Relaxed structures: Pnnm FeP2(010) on Fm-3m ZrO2(110)

4 cells of FeP2(010) on 3 of ZrO2(110), with [100] along [001]; the film is strained by +3.3% and −0.6% in the plane and −0.4% along its normal. The learned potential PET-MAD placed the film on the substrate, for up to three pairs of terminations. DFT then relaxed up to 6 Å on each side of the interface, with the rest of the substrate held and the rest of the film rigid, and the same atoms of each slab alone.

The interface (32 Fe, 66 O, 64 P and 33 Zr atoms), relaxed in r2SCAN+rVV10:
195
Lattice="0 5.0807 0 -10.7778 0 0 0 0 53.76" pbc="T T F"
O -8.981 1.227 6.545
O -5.389 1.227 6.545
O -1.796 1.227 6.545
O -8.982 3.863 6.545
O -5.389 3.863 6.545
O -1.797 3.863 6.545
Zr -7.184 5.079 6.809
Zr -3.592 5.079 6.809
Zr 0.001 5.079 6.809
Zr -8.98 2.539 8.199
Zr -5.387 2.539 8.199
Zr -1.795 2.539 8.199
O -7.184 1.272 8.382
O -3.592 1.272 8.382
O 0.001 1.272 8.382
O -10.776 3.796 8.381
O -7.184 3.796 8.381
O -3.591 3.796 8.381
Zr -7.186 0 10.249
Zr -3.593 0 10.249
Zr 0 0 10.249
O -8.981 1.271 10.175
O -5.388 1.271 10.175
O -1.796 1.271 10.175
O -8.981 3.819 10.176
O -5.389 3.819 10.176
O -1.796 3.819 10.176
O -7.185 1.27 11.964
O -3.593 1.27 11.964
O 0 1.27 11.964
Zr -8.982 2.54 11.964
Zr -5.389 2.54 11.964
Zr -1.796 2.54 11.964
O -7.185 3.811 11.964
O -3.593 3.811 11.964
O 0 3.811 11.964
Zr -7.185 0 13.76
Zr -3.593 0 13.76
Zr 0 0 13.76
O -8.982 1.27 13.76
O -5.389 1.27 13.76
O -1.796 1.27 13.76
O -8.982 3.811 13.76
O -5.389 3.811 13.76
O -1.796 3.811 13.76
O -7.185 1.27 15.557
O -3.593 1.27 15.557
O 0 1.27 15.557
Zr -8.982 2.54 15.557
Zr -5.389 2.54 15.557
Zr -1.796 2.54 15.557
O -7.185 3.811 15.557
O -3.593 3.811 15.557
O 0 3.811 15.557
Zr -7.185 0 17.353
Zr -3.593 0 17.353
Zr 0 0 17.353
O -8.982 1.27 17.353
O -5.389 1.27 17.353
O -1.796 1.27 17.353
O -8.982 3.811 17.353
O -5.389 3.811 17.353
O -1.796 3.811 17.353
O -7.185 1.27 19.149
O -3.593 1.27 19.149
O 0 1.27 19.149
Zr -8.982 2.54 19.149
Zr -5.389 2.54 19.149
Zr -1.796 2.54 19.149
O -7.185 3.811 19.149
O -3.593 3.811 19.149
O 0 3.811 19.149
O -5.392 1.134 20.842
O -9.023 3.716 20.889
O -1.759 3.731 20.873
Zr -10.773 5.03 20.929
Zr -7.197 0.014 20.956
Zr -3.583 0.013 20.951
O -8.949 1.193 21.004
O -1.818 1.199 21.001
O -5.389 3.71 21.053
O -3.716 1.439 22.686
O -10.763 1.462 22.689
O -7.056 1.469 22.704
Zr -1.794 2.538 22.725
Zr -8.965 2.539 22.756
Zr -5.372 2.563 22.773
O -3.202 4.036 22.847
O -0.022 3.989 22.789
O -7.6 4.074 22.867
O -5.386 4.207 23.881
O -8.888 1.155 24.346
O -1.88 1.172 24.298
Zr -0.006 0.29 24.44
Zr -3.668 0.103 24.542
Zr -7.07 0.13 24.556
O -5.37 1.338 24.843
O -9.422 3.734 24.974
O -1.479 3.785 24.994
P -6.837 3.233 26.39
P -4.029 3.241 26.407
P -9.498 3.146 26.472
P -1.393 3.152 26.481
Fe -5.399 1.637 27.006
Fe -8.228 1.581 27.15
Fe -0.058 1.584 27.138
Fe -2.685 1.59 27.171
P -6.792 4.988 27.742
P -9.513 4.971 27.782
P -4.094 5.002 27.776
P -1.375 4.977 27.793
P -5.436 2.42 29.11
P -8.131 2.414 29.166
P -2.754 2.421 29.181
P -0.054 2.425 29.176
Fe -9.481 4.077 29.86
Fe -6.781 4.083 29.853
Fe -4.103 4.089 29.862
Fe -1.402 4.083 29.868
P -8.136 0.655 30.594
P -5.443 0.671 30.575
P -2.747 0.658 30.603
P -0.051 0.66 30.603
P -9.483 3.22 31.934
P -6.789 3.22 31.934
P -4.094 3.22 31.934
P -1.4 3.22 31.934
Fe -8.136 1.552 32.656
Fe -5.441 1.552 32.656
Fe -2.747 1.552 32.656
Fe -0.052 1.552 32.656
P -9.483 4.966 33.379
P -6.788 4.966 33.379
P -4.094 4.966 33.379
P -1.4 4.966 33.379
P -8.136 2.426 34.733
P -5.441 2.426 34.733
P -2.747 2.426 34.733
P -0.053 2.426 34.733
Fe -9.483 4.093 35.457
Fe -6.789 4.093 35.457
Fe -4.094 4.093 35.457
Fe -1.4 4.093 35.457
P -8.136 0.679 36.179
P -5.442 0.679 36.179
P -2.747 0.679 36.179
P -0.053 0.679 36.179
P -9.483 3.22 37.535
P -6.789 3.22 37.535
P -4.094 3.22 37.535
P -1.4 3.22 37.535
Fe -8.136 1.552 38.257
Fe -5.441 1.552 38.257
Fe -2.747 1.552 38.257
Fe -0.052 1.552 38.257
P -9.483 4.966 38.98
P -6.788 4.966 38.98
P -4.094 4.966 38.98
P -1.4 4.966 38.98
P -8.136 2.426 40.334
P -5.441 2.426 40.334
P -2.747 2.426 40.334
P -0.053 2.426 40.334
Fe -9.483 4.093 41.058
Fe -6.789 4.093 41.058
Fe -4.094 4.093 41.058
Fe -1.4 4.093 41.058
P -8.136 0.679 41.781
P -5.442 0.679 41.781
P -2.747 0.679 41.781
P -0.053 0.679 41.781
P -9.486 3.202 43.115
P -6.791 3.202 43.115
P -4.097 3.202 43.115
P -1.402 3.202 43.115
Fe -8.139 1.555 43.84
Fe -5.444 1.555 43.84
Fe -2.75 1.555 43.84
Fe -0.055 1.555 43.84
P -9.486 4.974 44.523
P -6.792 4.974 44.523
P -4.097 4.974 44.523
P -1.403 4.974 44.523
P -8.136 2.494 45.925
P -5.442 2.494 45.925
P -2.747 2.494 45.925
P -0.053 2.494 45.925
Fe -9.485 4.181 46.506
Fe -6.791 4.181 46.506
Fe -4.096 4.181 46.506
Fe -1.402 4.181 46.506
P -8.136 0.68 47.276
P -5.442 0.68 47.276
P -2.748 0.68 47.276
P -0.053 0.68 47.276

The strained slab of Pnnm FeP2(010) alone (32 Fe and 64 P atoms), relaxed in r2SCAN+rVV10:
96
Lattice="0 5.0807 0 -10.7778 0 0 0 0 34.56" pbc="T T F"
P -9.468 3.183 6.726
P -6.773 3.179 6.72
P -4.079 3.183 6.726
P -1.384 3.18 6.72
Fe -8.119 1.605 7.611
Fe -5.427 1.605 7.611
Fe -2.73 1.605 7.611
Fe -0.038 1.605 7.611
P -9.468 4.948 8.169
P -6.773 4.946 8.171
P -4.079 4.948 8.169
P -1.384 4.946 8.171
P -8.12 2.435 9.57
P -5.426 2.435 9.57
P -2.732 2.435 9.57
P -0.037 2.435 9.57
Fe -9.468 4.093 10.284
Fe -6.773 4.093 10.286
Fe -4.079 4.093 10.284
Fe -1.384 4.093 10.286
P -8.121 0.673 11.007
P -5.426 0.673 11.007
P -2.732 0.673 11.007
P -0.037 0.673 11.007
P -9.468 3.23 12.357
P -6.773 3.23 12.357
P -4.079 3.23 12.357
P -1.384 3.23 12.357
Fe -8.12 1.562 13.079
Fe -5.426 1.562 13.079
Fe -2.732 1.562 13.079
Fe -0.037 1.562 13.079
P -9.468 4.976 13.802
P -6.773 4.976 13.802
P -4.079 4.976 13.802
P -1.384 4.976 13.802
P -8.12 2.436 15.156
P -5.426 2.436 15.156
P -2.732 2.436 15.156
P -0.037 2.436 15.156
Fe -9.468 4.103 15.88
Fe -6.773 4.103 15.88
Fe -4.079 4.103 15.88
Fe -1.384 4.103 15.88
P -8.121 0.689 16.602
P -5.426 0.689 16.602
P -2.732 0.689 16.602
P -0.037 0.689 16.602
P -9.468 3.23 17.958
P -6.773 3.23 17.958
P -4.079 3.23 17.958
P -1.384 3.23 17.958
Fe -8.12 1.562 18.68
Fe -5.426 1.562 18.68
Fe -2.732 1.562 18.68
Fe -0.037 1.562 18.68
P -9.468 4.976 19.403
P -6.773 4.976 19.403
P -4.079 4.976 19.403
P -1.384 4.976 19.403
P -8.12 2.436 20.757
P -5.426 2.436 20.757
P -2.732 2.436 20.757
P -0.037 2.436 20.757
Fe -9.468 4.103 21.481
Fe -6.773 4.103 21.481
Fe -4.079 4.103 21.481
Fe -1.384 4.103 21.481
P -8.121 0.689 22.204
P -5.426 0.689 22.204
P -2.732 0.689 22.204
P -0.037 0.689 22.204
P -9.47 3.213 23.539
P -6.776 3.213 23.539
P -4.081 3.213 23.539
P -1.387 3.213 23.539
Fe -8.123 1.565 24.263
Fe -5.429 1.565 24.263
Fe -2.734 1.565 24.263
Fe -0.04 1.565 24.263
P -9.471 4.984 24.946
P -6.777 4.984 24.946
P -4.082 4.984 24.946
P -1.388 4.984 24.946
P -8.121 2.504 26.348
P -5.426 2.504 26.348
P -2.732 2.504 26.348
P -0.037 2.504 26.348
Fe -9.47 4.191 26.929
Fe -6.775 4.191 26.929
Fe -4.081 4.191 26.929
Fe -1.386 4.191 26.929
P -8.121 0.69 27.699
P -5.427 0.69 27.699
P -2.732 0.69 27.699
P -0.038 0.69 27.699
